Relaxed point defects in AcCsTa2O7 (P4/mmm)

Each is one defect in a periodic cell, named by the atoms that it adds and removes. Nearby atoms may have rearranged, and its site needn't be the most stable one. Unless it was free, the lattice is the bulk crystal's, which may come from another functional.

One Cs vacancy (Ac8Cs7O56Ta16, charge -1), loosely relaxed in r2SCAN:
87
Lattice="7.833 7.833 0 -7.833 7.833 0 0 0 11.5093" pbc="T T T"
Ac -7.83 7.833 0.002
Ac 0.002 11.74 -0.001
O -1.96 3.916 1.89
O 1.964 3.916 1.888
O -3.913 5.87 1.885
O 0.001 5.868 1.946
O 3.917 5.871 1.886
O -1.958 7.831 1.944
O 1.96 7.831 1.948
O -3.913 9.79 1.887
O 0.001 9.792 1.945
O 3.916 9.79 1.888
O -1.961 11.745 1.89
O 1.964 11.745 1.887
O 0.001 1.966 1.956
O -5.864 7.83 1.959
O 5.869 7.83 1.955
O 0.001 13.695 1.958
Ta -1.959 5.871 2.337
Ta 1.962 5.869 2.336
Ta -5.87 9.793 2.331
Ta -1.959 9.79 2.337
Ta 1.962 9.791 2.337
Ta 5.872 9.791 2.333
Ta -1.961 13.701 2.333
Ta 1.964 13.7 2.333
O -1.981 5.848 4.115
O 1.983 5.845 4.114
O -1.979 9.807 4.115
O 1.98 9.809 4.115
O -5.798 9.861 4.104
O 5.8 9.859 4.106
O -2.034 13.627 4.106
O 2.037 13.625 4.106
Cs 0.003 3.659 5.75
Cs -3.915 3.913 5.753
Cs -4.168 7.832 5.753
Cs 0 7.829 5.753
Cs 4.168 7.832 5.751
Cs -3.916 11.747 5.753
Cs 0.003 12 5.754
O -2.029 2.031 7.398
O 2.034 2.036 7.398
O -5.793 5.798 7.399
O 5.801 5.805 7.398
O -1.98 5.856 7.39
O 1.984 5.854 7.39
O -1.978 9.815 7.39
O 1.983 9.817 7.39
Ta -1.961 1.962 9.171
Ta -5.867 5.869 9.172
Ta -1.958 5.873 9.168
Ta 1.962 5.872 9.169
Ta -5.869 9.795 9.172
Ta -1.959 9.792 9.168
Ta 1.962 9.793 9.168
Ta -1.961 13.703 9.171
O 0.002 1.964 9.549
O -5.864 7.832 9.546
O 0.002 13.7 9.548
O -1.958 3.918 9.615
O 1.963 3.918 9.615
O -3.912 5.871 9.619
O 0.002 5.872 9.558
O 3.916 5.872 9.618
O -1.959 7.832 9.56
O 1.963 7.832 9.557
O 5.869 7.832 9.552
O -3.912 9.793 9.616
O 0.002 9.793 9.559
O 3.917 9.792 9.617
O -1.958 11.747 9.613
O 1.962 11.746 9.618
O -1.932 1.935 11.507
Ac 0.008 3.923 11.505
Ac 3.915 3.914 11.505
O -5.899 5.901 11.507
O -1.929 5.894 11.507
O 1.933 5.902 11.507
Ac -3.904 7.833 11.506
Ac -0.001 7.829 11.506
Ac 3.906 7.832 11.508
O -5.897 9.761 11.506
O -1.93 9.768 11.506
O 1.933 9.761 11.507
Ac 3.915 11.745 11.506
O -1.93 13.728 11.507

One interstitial O atom (Ac8Cs8O57Ta16, charge -2), loosely relaxed in r2SCAN:
89
Lattice="7.833 7.833 0 -7.833 7.833 0 0 0 11.5093" pbc="T T T"
Ac 0.008 7.826 0.029
Ac 3.872 7.835 0.028
Ac 3.897 11.738 0.05
Ac -0.021 3.927 0.05
Ac 3.894 3.909 0.055
O -5.916 6.12 0.083
O -5.874 9.543 0.08
Ac -0.019 11.761 0.055
O 1.937 3.911 1.838
O 1.945 11.75 1.841
O -0.056 2.16 1.872
O -1.983 3.914 1.916
O -3.901 5.679 1.864
O -0.027 5.868 1.929
O 3.901 5.87 1.89
O -1.959 7.833 1.899
O 1.937 7.831 1.949
O 5.838 7.83 1.903
O -0.024 9.798 1.893
O 3.903 9.79 1.93
O -3.904 9.997 1.909
O -1.983 11.749 1.911
O -0.053 13.489 1.926
Ta -1.94 1.96 2.323
Ta 1.939 5.817 2.317
Ta -2.016 5.869 2.319
Ta -5.892 6.137 2.338
O -7.022 7.83 2.334
Ta -5.897 9.529 2.338
Ta -2.014 9.795 2.32
Ta 1.938 9.846 2.322
Ta -1.942 13.702 2.323
O -4.769 7.833 2.366
O 1.911 2.042 4.107
O 1.957 5.811 4.11
O -2.008 5.894 4.112
O 5.84 5.9 4.115
O -1.97 9.763 4.113
O 1.919 9.843 4.115
O 5.882 9.761 4.115
O 1.948 13.62 4.107
Cs -7.819 7.835 5.593
Cs -3.974 7.832 5.579
Cs -0.024 3.916 5.689
Cs -0.02 7.835 5.745
Cs -3.934 11.722 5.685
Cs -0.024 11.774 5.686
Cs 3.898 11.752 5.688
Cs 3.894 7.831 5.752
O -1.946 1.96 7.376
O 1.921 2.06 7.382
O 1.967 5.783 7.392
O -2.011 5.878 7.378
O 5.846 5.874 7.38
O -1.967 9.793 7.382
O 1.907 9.889 7.395
O 1.958 13.609 7.379
Ta 1.938 1.954 9.158
Ta -1.978 5.87 9.165
Ta 1.941 5.86 9.181
Ta 5.852 5.869 9.167
Ta -1.974 9.796 9.169
Ta 1.935 9.807 9.182
Ta 5.854 9.797 9.163
Ta 1.941 13.711 9.155
O -5.891 7.832 9.427
O -0.018 5.873 9.524
O 1.943 7.833 9.485
O 5.836 7.834 9.545
O 3.895 9.802 9.525
O -0.014 1.968 9.604
O -1.974 3.917 9.557
O -3.942 5.861 9.607
O 3.897 5.867 9.576
O -1.968 7.833 9.552
O -3.942 9.804 9.574
O -0.02 9.79 9.579
O -1.974 11.749 9.562
O -0.013 13.702 9.568
O 1.938 3.895 9.684
O 1.934 11.771 9.686
O -1.921 5.868 11.481
O 1.914 5.945 11.473
O 5.848 5.869 11.483
Ac -3.895 7.828 11.508
Ac 7.77 7.835 11.499
O 1.962 9.719 11.476
O -1.967 9.798 11.485
O 5.799 9.795 11.481

One interstitial O atom (Ac8Cs8O57Ta16, charge -1, atomic moments summing to 0.9 μB), loosely relaxed in r2SCAN:
89
Lattice="7.833 7.833 0 -7.833 7.833 0 0 0 11.5093" pbc="T T T"
Ac -0.038 3.931 0.028
Ac 3.913 3.922 0.031
Ac -0.008 7.83 0.011
Ac 3.886 7.835 0.011
Ac -0.037 11.747 0.032
Ac 3.913 11.732 0.027
O -5.91 6.121 0.081
O -5.88 9.544 0.08
O 1.936 3.915 1.83
O 1.942 11.748 1.832
O -0.043 2.149 1.886
O -1.981 3.915 1.924
O -3.913 5.685 1.883
O -0.03 5.884 1.927
O 3.905 5.886 1.898
O -2.028 7.832 1.901
O 1.936 7.832 1.949
O 5.908 7.832 1.902
O -0.028 9.781 1.899
O 3.905 9.776 1.927
O -3.915 9.989 1.916
O -1.981 11.749 1.923
O -0.041 13.505 1.923
Ta -1.947 1.963 2.326
Ta 1.939 5.84 2.315
Ta -2.009 5.867 2.325
Ta -5.892 5.989 2.348
Ta -5.896 9.675 2.348
Ta -2.008 9.797 2.324
Ta 1.937 9.824 2.317
Ta -1.949 13.701 2.326
O -6.876 7.831 2.372
O -4.909 7.833 2.388
O 1.923 2.128 4.114
O 1.952 5.818 4.102
O -2.004 5.901 4.113
O 5.85 5.909 4.114
O -1.974 9.754 4.112
O 1.923 9.838 4.105
O 5.878 9.755 4.114
O 1.951 13.533 4.113
Cs -7.824 7.836 5.646
Cs -3.968 7.829 5.64
Cs -0.036 3.932 5.71
Cs 3.913 3.912 5.706
Cs -0.014 7.835 5.743
Cs 3.885 7.829 5.744
Cs 3.91 11.732 5.711
Cs -0.038 11.752 5.706
O 1.927 2.055 7.371
O 1.957 5.787 7.389
O -2.009 5.894 7.372
O 5.858 5.893 7.374
O -1.98 9.776 7.375
O 5.887 9.775 7.371
O 1.916 9.882 7.391
O 1.951 13.614 7.369
Ta 1.937 1.958 9.146
Ta 1.939 13.708 9.144
Ta -1.979 5.872 9.158
Ta 1.94 5.862 9.175
Ta 5.853 5.872 9.16
Ta -1.977 9.793 9.161
Ta 1.935 9.804 9.177
Ta 5.855 9.793 9.157
O -5.892 7.833 9.429
O -1.976 3.916 9.542
O -0.021 5.874 9.532
O 1.941 7.833 9.492
O 3.897 9.797 9.532
O -1.976 11.749 9.545
O -0.012 1.967 9.596
O -3.945 5.863 9.597
O 3.898 5.871 9.568
O -1.976 7.832 9.559
O 5.846 7.833 9.557
O -3.945 9.802 9.575
O -0.023 9.79 9.57
O -0.012 13.701 9.571
O 1.937 3.897 9.68
O 1.934 11.769 9.68
O -1.937 5.858 11.484
O 1.919 5.947 11.478
O 5.85 5.857 11.487
Ac -3.907 7.829 11.47
Ac 7.781 7.834 11.466
O 1.957 9.718 11.48
O -1.972 9.808 11.487
O 5.814 9.806 11.484

One interstitial Cs atom (Ac8Cs9O56Ta16, charge +1), loosely relaxed in r2SCAN:
89
Lattice="7.833 7.833 0 -7.833 7.833 0 0 0 11.5093" pbc="T T T"
O -1.965 3.936 1.839
O 1.967 3.936 1.84
O -3.895 5.868 1.836
O 3.896 5.868 1.835
O -3.894 9.793 1.839
O 3.895 9.793 1.84
O -1.964 11.726 1.839
O 1.965 11.726 1.839
O 0.001 1.961 1.896
O 0.001 5.865 1.939
O -5.871 7.831 1.897
O -1.961 7.831 1.936
O 1.962 7.831 1.936
O 5.872 7.831 1.897
O 0.001 9.795 1.934
O 0.001 13.701 1.897
Ta -1.997 1.996 2.23
Ta -5.834 5.833 2.229
Ta -5.834 9.829 2.23
Ta -1.997 13.666 2.229
Ta -1.949 5.881 2.318
Ta 1.951 5.882 2.318
Ta -1.949 9.78 2.318
Ta 1.95 9.78 2.318
O -5.794 9.866 4.017
O 5.794 9.867 4.017
O -2.037 13.624 4.017
O 2.037 13.624 4.017
O -1.981 5.851 4.098
O 1.982 5.852 4.098
O -1.974 9.805 4.098
O 1.975 9.805 4.098
Cs 0 15.663 4.164
Cs -3.916 3.915 5.725
Cs 0.001 3.915 5.723
Cs -3.915 7.833 5.722
Cs 0.002 7.831 5.724
Cs 3.918 7.833 5.723
Cs -3.917 11.747 5.725
Cs 0.001 11.749 5.723
Cs 0 0.001 7.272
O -1.975 5.86 7.348
O 1.979 5.86 7.348
O -1.974 9.811 7.348
O 1.977 9.811 7.348
O -2.033 2.041 7.422
O 2.035 2.04 7.422
O -5.789 5.797 7.421
O 5.791 5.797 7.421
Ta -1.948 5.884 9.127
Ta 1.95 5.884 9.128
Ta -1.949 9.782 9.128
Ta 1.95 9.782 9.128
Ta -1.998 1.999 9.209
Ta 2 1.999 9.209
Ta -5.832 5.833 9.209
Ta 5.834 5.833 9.209
O 0.001 1.96 9.543
O 0.001 5.871 9.509
O -5.87 7.832 9.54
O -1.961 7.832 9.51
O 1.963 7.832 9.51
O 5.872 7.832 9.539
O 0.001 9.794 9.512
O 0.001 13.704 9.538
O -1.962 3.938 9.604
O 1.964 3.938 9.603
O -3.893 5.869 9.606
O 3.895 5.869 9.607
O -3.894 9.796 9.603
O 3.896 9.797 9.602
O -1.963 11.727 9.602
O 1.964 11.727 9.603
Ac -3.916 3.914 11.475
Ac 0.001 3.967 11.476
O -1.903 5.924 11.479
O 1.905 5.924 11.479
Ac -7.832 7.832 11.477
Ac -3.864 7.832 11.476
Ac 0.001 7.832 11.48
Ac 3.866 7.833 11.476
O -1.908 9.739 11.478
O 1.91 9.739 11.478
O -5.874 9.789 11.474
O 5.875 9.788 11.473
Ac -3.915 11.747 11.475
Ac 0.001 11.697 11.476
O -1.954 13.707 11.473
O 1.956 13.707 11.473

One interstitial Ac atom (Ac9Cs8O56Ta16, charge +3), loosely relaxed in r2SCAN:
89
Lattice="7.833 7.833 0 -7.833 7.833 0 0 0 11.5093" pbc="T T T"
O -5.856 5.855 0.014
O -5.855 9.808 0.014
O 5.855 9.808 0.014
O -1.975 13.687 0.013
O 0.001 1.893 1.866
O -1.956 3.935 1.929
O 1.957 3.935 1.928
O -3.895 5.878 1.928
O 0.001 5.87 1.942
O 3.897 5.878 1.925
O -5.942 7.83 1.868
O -1.954 7.831 1.938
O 1.955 7.831 1.939
O 5.943 7.83 1.868
O -3.895 9.782 1.928
O 0.001 9.79 1.939
O 3.896 9.783 1.929
O -1.957 11.726 1.926
O 1.957 11.726 1.926
O 0 13.768 1.866
Ta -2.011 2.01 2.181
Ta -5.821 9.843 2.181
Ta -2.011 13.651 2.18
Ta 2.012 13.651 2.18
Ta -1.934 5.897 2.361
Ta 1.936 5.896 2.361
Ta -1.934 9.765 2.36
Ta 1.935 9.765 2.361
Ac 0 15.662 3.824
O -6.065 9.598 3.988
O 6.065 9.598 3.988
O -1.767 13.89 3.988
O 1.767 13.89 3.988
O -1.957 5.875 4.137
O 1.96 5.873 4.137
O -1.954 9.784 4.136
O 1.953 9.784 4.137
Cs -3.917 3.917 5.734
Cs 3.918 3.917 5.736
Cs 0.001 3.98 5.752
Cs -3.85 7.834 5.753
Cs 0.002 7.832 5.766
Cs 3.853 7.835 5.753
Cs 0 11.684 5.752
Cs -7.831 7.833 7.077
O -2.019 2.025 7.398
O 2.023 2.025 7.398
O -5.806 5.812 7.398
O 5.81 5.813 7.398
O -1.979 5.857 7.357
O 1.981 5.857 7.357
O -1.978 9.814 7.358
O 1.98 9.815 7.357
Ta -1.95 5.881 9.132
Ta 1.952 5.882 9.132
Ta -1.95 9.784 9.132
Ta 1.952 9.784 9.132
Ta -1.991 1.993 9.178
Ta 1.994 1.993 9.179
Ta -5.839 5.84 9.179
Ta 5.841 5.84 9.179
O 0.001 1.948 9.542
O 0.001 5.871 9.54
O -5.883 7.832 9.54
O -1.961 7.832 9.539
O 1.963 7.833 9.539
O 5.884 7.833 9.539
O 0.001 9.794 9.541
O 0.001 13.717 9.54
O -1.959 3.928 9.602
O 1.962 3.928 9.602
O -3.903 5.871 9.604
O 3.905 5.872 9.604
O -3.904 9.793 9.603
O 3.906 9.794 9.602
O -1.96 11.737 9.601
O 1.962 11.737 9.603
Ac -7.832 7.832 11.413
Ac -3.915 3.915 11.46
Ac 0.001 3.992 11.471
O -1.935 5.893 11.505
O 1.935 5.894 11.505
Ac -3.839 7.832 11.47
Ac 0.001 7.832 11.486
Ac 3.841 7.832 11.47
O -1.937 9.768 11.504
O 1.939 9.767 11.504
Ac -3.915 11.748 11.459
Ac 0.001 11.672 11.47

One interstitial Ta atom (Ac8Cs8O56Ta17, charge +5), loosely relaxed in r2SCAN:
89
Lattice="7.833 7.833 0 -7.833 7.833 0 0 0 11.5093" pbc="T T T"
Ac 0.009 7.829 0.022
O -1.927 2.069 0.149
O -1.993 5.821 0.075
O 2.01 5.831 0.071
O -1.994 9.84 0.075
O 2.01 9.829 0.071
O 1.954 2.057 0.152
O -1.928 13.59 0.151
O 1.954 13.604 0.152
O 0.011 1.365 1.831
O -5.526 7.831 1.777
O 5.558 7.83 1.762
O 0.011 14.297 1.831
O 0.01 6.035 1.949
O 0.01 9.624 1.947
O -2.113 7.83 1.981
O 2.132 7.83 1.985
O 1.678 3.863 2.15
O -3.898 5.609 2.139
O 3.919 5.612 2.129
O 3.919 10.046 2.128
O -3.898 10.052 2.141
O -1.656 3.863 2.16
Ta -5.789 5.867 2.166
Ta 5.81 5.864 2.162
Ta -5.789 9.794 2.166
Ta 5.81 9.796 2.161
O -1.654 11.797 2.162
O 1.678 11.797 2.15
Ta -1.908 5.885 2.426
Ta 1.928 5.883 2.424
Ta -1.908 9.775 2.426
Ta 1.928 9.777 2.423
Ta -7.825 7.83 3.361
O -6.424 6.49 3.901
O 6.438 6.491 3.898
O -6.425 9.173 3.901
O 6.439 9.172 3.897
O -1.892 5.924 4.193
O 1.919 5.912 4.191
O -1.89 9.732 4.192
O 1.918 9.744 4.19
Cs 0.009 3.91 5.641
Cs 0.009 11.753 5.64
Cs -3.903 3.914 5.708
Cs -3.882 7.833 5.679
Cs 3.906 7.833 5.677
Cs -3.903 11.751 5.707
Cs 0.017 7.831 5.826
Cs -7.823 7.831 6.592
O -5.776 5.81 7.338
O 5.799 5.82 7.338
O 5.801 9.844 7.338
O -5.778 9.854 7.336
O 1.997 5.844 7.37
O -1.972 5.856 7.37
O -1.971 9.816 7.37
O 1.994 9.827 7.372
Ta -1.98 1.99 9.1
Ta -5.834 5.839 9.099
Ta -1.942 5.873 9.132
Ta 1.962 5.872 9.132
Ta -5.834 9.823 9.097
Ta -1.942 9.79 9.133
Ta 1.961 9.791 9.134
Ta -1.98 13.672 9.1
O 0.01 1.969 9.511
O 0.01 13.691 9.511
O -1.979 3.909 9.58
O 1.996 3.908 9.59
O 0.009 5.838 9.598
O -3.911 5.894 9.613
O 3.93 5.893 9.614
O -5.874 7.831 9.554
O -1.907 7.831 9.588
O 1.926 7.831 9.579
O 5.892 7.831 9.562
O -3.912 9.767 9.612
O 0.009 9.823 9.6
O 3.93 9.769 9.614
O -1.979 11.753 9.582
O 1.996 11.754 9.592
Ac -7.824 7.83 11.259
Ac -3.783 7.831 11.449
Ac 3.801 7.831 11.449
Ac -3.905 3.916 11.454
Ac 0.009 4.016 11.492
Ac 0.008 11.645 11.493
Ac -3.906 11.746 11.454

O in place of one Cs atom (Ac8Cs7O57Ta16, charge +1, atomic moments summing to 1.7 μB), loosely relaxed in r2SCAN:
88
Lattice="7.833 7.833 0 -7.833 7.833 0 0 0 11.5093" pbc="T T T"
Ac -0.006 3.929 0.005
O -1.972 5.872 0.006
O 2.077 5.937 0.038
Ac -3.892 7.824 0.003
Ac 0.011 7.847 0.013
O -1.884 9.888 0.035
O 5.778 5.802 0.083
O 0.027 13.729 1.834
O -1.939 3.939 1.95
O 1.998 3.939 1.899
O 0.02 5.89 1.9
Ta 5.893 5.892 1.942
O -1.935 7.846 1.913
O 5.905 7.854 1.87
O -3.888 9.823 1.89
O 3.927 9.807 1.852
O 1.98 11.753 1.856
O 0.025 1.991 1.993
O -3.89 5.889 1.975
O 1.985 7.85 1.985
O -5.842 7.854 1.979
O 0.023 9.809 1.99
O -1.907 11.802 2.141
O 3.976 5.916 2.168
Ta -1.95 1.987 2.332
Ta -5.845 5.879 2.326
Ta -1.935 5.89 2.37
Ta 1.959 5.887 2.381
Ta -5.849 9.81 2.378
Ta -1.941 9.786 2.379
Ta 1.982 9.809 2.368
O -1.912 5.89 4.143
O 5.757 9.768 4.099
O -5.761 9.881 4.142
O 2.04 9.862 4.144
O 1.907 13.596 4.092
O -1.115 14.448 4.142
O 1.892 5.844 4.155
O -1.988 9.736 4.153
O 5.941 6.004 4.888
Cs -0.035 3.643 5.757
Cs 3.854 3.856 5.79
Cs -3.843 3.995 5.756
Cs -4.184 7.794 5.759
Cs -0.079 7.754 5.764
Cs 3.853 8.003 5.876
Cs 0.155 11.697 5.867
O -1.95 13.698 7.339
O 1.955 5.846 7.387
O -1.908 5.907 7.391
O -1.995 9.802 7.391
O 5.769 9.807 7.41
O -5.747 9.907 7.364
O 2.018 9.858 7.374
O 1.961 13.604 7.411
Ta -5.852 9.81 9.127
Ta -1.941 13.72 9.102
Ta -1.947 1.967 9.176
Ta -5.864 5.884 9.176
Ta -1.935 5.893 9.165
Ta 1.982 5.884 9.16
Ta -1.948 9.813 9.164
Ta 1.976 9.809 9.153
O 0.026 1.977 9.505
O -3.895 5.892 9.549
O 1.984 7.849 9.53
O -5.854 7.855 9.513
O 0.018 9.814 9.528
O -1.934 3.934 9.565
O 1.978 3.931 9.623
O 0.033 5.895 9.637
O 3.953 5.887 9.56
O 5.886 7.823 9.634
O -1.934 7.861 9.62
O -3.9 9.807 9.632
O 3.924 9.808 9.639
O -1.942 11.783 9.576
O 1.976 11.754 9.637
O -0.008 13.717 9.652
Ac 0.109 0.114 11.462
O 1.934 1.943 11.504
O -1.871 2.008 11.505
Ac -3.868 3.96 11.504
O -5.793 5.95 11.505
Ac 3.839 7.919 11.465
O 1.91 9.742 11.498
Ac -3.986 11.677 11.464
Ac 0.085 11.663 11.469

O in place of one Cs atom (Ac8Cs7O57Ta16, charge -1), loosely relaxed in r2SCAN:
88
Lattice="7.833 7.833 0 -7.833 7.833 0 0 0 11.5093" pbc="T T T"
O 1.927 1.928 0.006
Ac -0.013 3.931 0.003
Ac 3.88 3.881 0.02
O 1.892 5.906 0.022
Ac -3.902 7.82 0.003
Ac -0.009 7.824 0.01
Ac 3.88 7.864 0.004
O -1.927 9.726 0.022
O 1.921 9.755 0.002
Ac 0.031 11.714 0.004
O 5.918 5.918 0.083
O -1.962 3.925 1.876
O 1.956 3.915 1.899
O -3.908 5.871 1.876
O 3.902 5.861 1.91
O 5.858 7.865 1.882
O -3.918 9.788 1.897
O 3.909 9.801 1.873
O -1.972 11.734 1.911
O 1.969 11.742 1.874
O 0.033 13.691 1.881
O -0.001 1.97 1.974
O -0.009 5.871 1.976
O -5.863 7.832 1.974
O -1.962 7.823 1.976
O 1.963 7.834 1.968
O 0.001 9.795 1.967
Ta 5.882 5.881 2.167
Ta -1.969 1.969 2.333
Ta -5.864 5.864 2.332
Ta 1.958 1.958 2.353
Ta -1.966 5.866 2.36
Ta 1.947 5.871 2.353
Ta -1.962 9.78 2.354
Ta 1.962 9.796 2.353
O -1.752 13.909 3.974
O -1.998 5.833 4.135
O 1.976 5.84 4.131
O -1.991 9.806 4.132
O 1.988 9.821 4.128
O -5.786 9.876 4.122
O 5.753 9.9 4.098
O 2.07 13.585 4.097
O 6.608 6.609 5.13
Cs -0.009 3.61 5.75
Cs 3.946 3.945 5.724
Cs -3.902 3.932 5.766
Cs -4.223 7.825 5.753
Cs -0.016 7.818 5.763
Cs 4.11 7.869 5.805
Cs 0.036 11.944 5.806
O -2.049 2.049 7.411
O 2.07 2.073 7.399
O -5.785 5.787 7.412
O 2.032 5.844 7.417
O -1.972 5.864 7.376
O 1.981 9.816 7.395
O -1.991 9.866 7.418
O 5.664 5.669 7.487
Ta -1.962 1.962 9.182
Ta 1.968 1.969 9.168
Ta -5.871 5.872 9.183
Ta -1.957 5.877 9.152
Ta 1.966 5.872 9.193
Ta 5.852 5.852 9.223
Ta -1.962 9.8 9.193
Ta 1.959 9.793 9.171
O 0.006 1.968 9.532
O 0.004 5.875 9.546
O -5.866 7.84 9.532
O -1.959 7.838 9.546
O -1.958 3.927 9.606
O 1.963 3.917 9.64
O -3.906 5.876 9.608
O 1.965 7.834 9.563
O 5.859 7.826 9.56
O -3.916 9.797 9.642
O 0.001 9.798 9.564
O 3.911 9.795 9.629
O 1.962 11.744 9.627
O -0.007 13.693 9.561
O 3.908 5.87 9.724
O -1.964 11.741 9.723
Ac 0.026 0.026 11.499
O -1.921 1.969 11.488
Ac -3.905 3.929 11.502
O -5.865 5.911 11.488
O -1.918 5.915 11.504

O in place of one Ac atom (Ac7Cs8O57Ta16, charge -1), loosely relaxed in r2SCAN:
88
Lattice="7.833 7.833 0 -7.833 7.833 0 0 0 11.5093" pbc="T T T"
O -3.97 9.803 1.69
O 3.971 9.804 1.689
O -1.944 3.87 1.831
O 1.946 3.871 1.833
O 0.001 5.885 1.848
O -2.001 7.812 1.914
O 2.001 7.812 1.912
O -1.968 11.742 1.914
O 1.97 11.742 1.916
O 0.001 13.624 1.907
O -3.915 5.82 2.027
O 3.916 5.821 2.026
O -5.76 7.852 2.059
O 5.761 7.852 2.058
O 0.001 9.751 2.062
Ta -1.971 5.855 2.314
Ta 1.973 5.855 2.314
Ta -1.989 9.797 2.278
Ta 1.993 9.796 2.278
Ta -1.91 13.746 2.322
Ta 1.911 13.746 2.323
Ta -1.935 1.934 2.447
Ta -5.896 9.767 2.447
O 0.001 2.039 2.519
O -1.862 5.819 4.098
O 1.864 5.822 4.098
O -2.122 9.782 4.062
O 2.125 9.779 4.062
O -1.856 13.686 4.111
O 1.856 13.686 4.111
O -5.582 9.841 4.191
O 5.584 9.842 4.19
Cs 0.003 7.816 5.75
Cs 0.004 15.622 5.749
Cs -0.001 3.827 5.75
Cs -3.983 4.004 5.751
Cs 3.982 4.004 5.751
Cs -3.878 7.797 5.752
Cs 3.885 7.798 5.751
Cs 0 11.664 5.752
O -5.581 9.844 7.31
O 5.585 9.845 7.309
O -1.86 5.824 7.401
O 1.862 5.826 7.401
O -2.123 9.782 7.438
O 2.125 9.781 7.438
O -1.856 13.687 7.389
O 1.858 13.688 7.388
O 0.001 2.038 8.978
Ta -1.935 1.934 9.052
Ta -5.895 9.767 9.053
Ta -1.97 5.855 9.185
Ta 1.972 5.855 9.185
Ta -1.99 9.796 9.222
Ta 1.992 9.796 9.221
Ta -1.909 13.746 9.177
Ta 1.912 13.747 9.177
O -5.76 7.852 9.441
O 5.76 7.852 9.441
O 0.001 9.75 9.437
O -3.915 5.82 9.472
O 3.916 5.821 9.473
O -2.001 7.812 9.585
O 2.002 7.812 9.587
O -1.969 11.742 9.585
O 1.969 11.742 9.583
O 0.001 13.626 9.591
O -1.943 3.87 9.668
O 1.946 3.871 9.666
O 0.001 5.885 9.651
O -3.969 9.804 9.811
O 3.971 9.804 9.81
O 0.006 0.92 11.504
O -1.22 1.775 11.504
O 1.227 1.776 11.503
Ac -3.971 3.99 11.503
Ac 0.003 4.048 11.504
Ac 3.974 3.989 11.504
O -5.69 5.817 11.505
O 5.69 5.822 11.504
O -2.055 5.885 11.505
O 2.057 5.885 11.504
Ac -3.995 7.756 11.503
Ac 3.994 7.758 11.505
Ac 0.002 7.892 11.503
O -1.791 9.788 11.505
O 1.792 9.794 11.504
Ac -0.002 11.848 11.503

O in place of one Ac atom (Ac7Cs8O57Ta16, charge -3), loosely relaxed in r2SCAN:
88
Lattice="7.833 7.833 0 -7.833 7.833 0 0 0 11.5093" pbc="T T T"
O 2.092 2.098 0.026
Ac 0.045 3.854 0.019
O 1.944 5.841 0.036
O -1.943 5.935 0.034
Ac -3.998 7.828 0.015
Ac 0.003 7.823 0.023
O -1.948 9.72 0.034
O 1.956 9.811 0.036
Ac 3.922 11.737 0.007
Ac -3.913 11.751 0.008
Ac 0.045 11.806 0.019
O 2.09 13.557 0.029
Ac 3.976 7.825 0.055
O -1.951 3.908 1.879
O 3.92 5.847 1.95
O 1.987 7.826 1.927
O -1.949 11.742 1.882
O 0.008 2.037 1.958
O 1.975 3.919 2.007
O -3.9 5.848 1.978
O 0.013 5.879 1.967
O -5.77 7.826 1.953
O -1.954 7.825 2.004
O 5.78 7.826 2.023
O -3.899 9.803 1.981
O 0.013 9.773 1.959
O 3.921 9.805 1.955
O 1.971 11.733 2.005
O 0.008 13.616 1.964
Ta -1.913 1.921 2.297
Ta -5.898 5.904 2.307
Ta -1.96 5.852 2.34
Ta -5.898 9.749 2.305
Ta -1.959 9.797 2.341
Ta -1.914 13.73 2.296
Ta 1.976 5.86 2.356
Ta 1.977 9.792 2.357
O -1.929 1.977 4.093
O -1.946 5.803 4.136
O -5.893 5.915 4.108
O -5.898 9.73 4.107
O -1.939 9.839 4.137
O -1.937 13.668 4.092
O 1.981 5.91 4.152
O 1.975 9.737 4.151
Cs 0.03 3.901 5.776
Cs -3.924 7.824 5.755
Cs -0.005 7.829 5.761
Cs 3.961 7.821 5.811
Cs -3.922 11.724 5.782
Cs 3.91 11.748 5.778
Cs 0.028 11.761 5.772
Cs 7.823 7.829 5.852
O -1.948 2.14 7.448
O -1.937 5.85 7.41
O -5.868 5.917 7.446
O 1.967 5.915 7.404
O -5.868 9.741 7.445
O 1.954 9.743 7.403
O -1.93 9.808 7.412
O -1.954 13.514 7.451
Ta 1.929 1.929 9.248
Ta -1.906 1.982 9.242
Ta -1.951 5.872 9.206
Ta 1.994 5.858 9.2
O 5.195 7.827 9.162
O 6.697 7.828 9.246
Ta -1.95 9.784 9.208
Ta 1.992 9.797 9.199
Ta -1.907 13.673 9.245
Ta 1.928 13.725 9.249
O 0.034 2.24 9.554
O -1.975 3.944 9.649
O 2.019 3.924 9.566
O 3.903 5.757 9.597
O -3.897 5.902 9.587
O 0.017 5.864 9.606
O -5.878 7.827 9.609
O -1.916 7.827 9.579
O 2.013 7.828 9.637
O -3.896 9.751 9.585
O 0.015 9.793 9.619
O 3.903 9.904 9.581
O -1.979 11.711 9.649
O 2.016 11.731 9.571
O 0.032 13.414 9.552
O 5.77 5.887 11.46
O 5.761 9.762 11.453
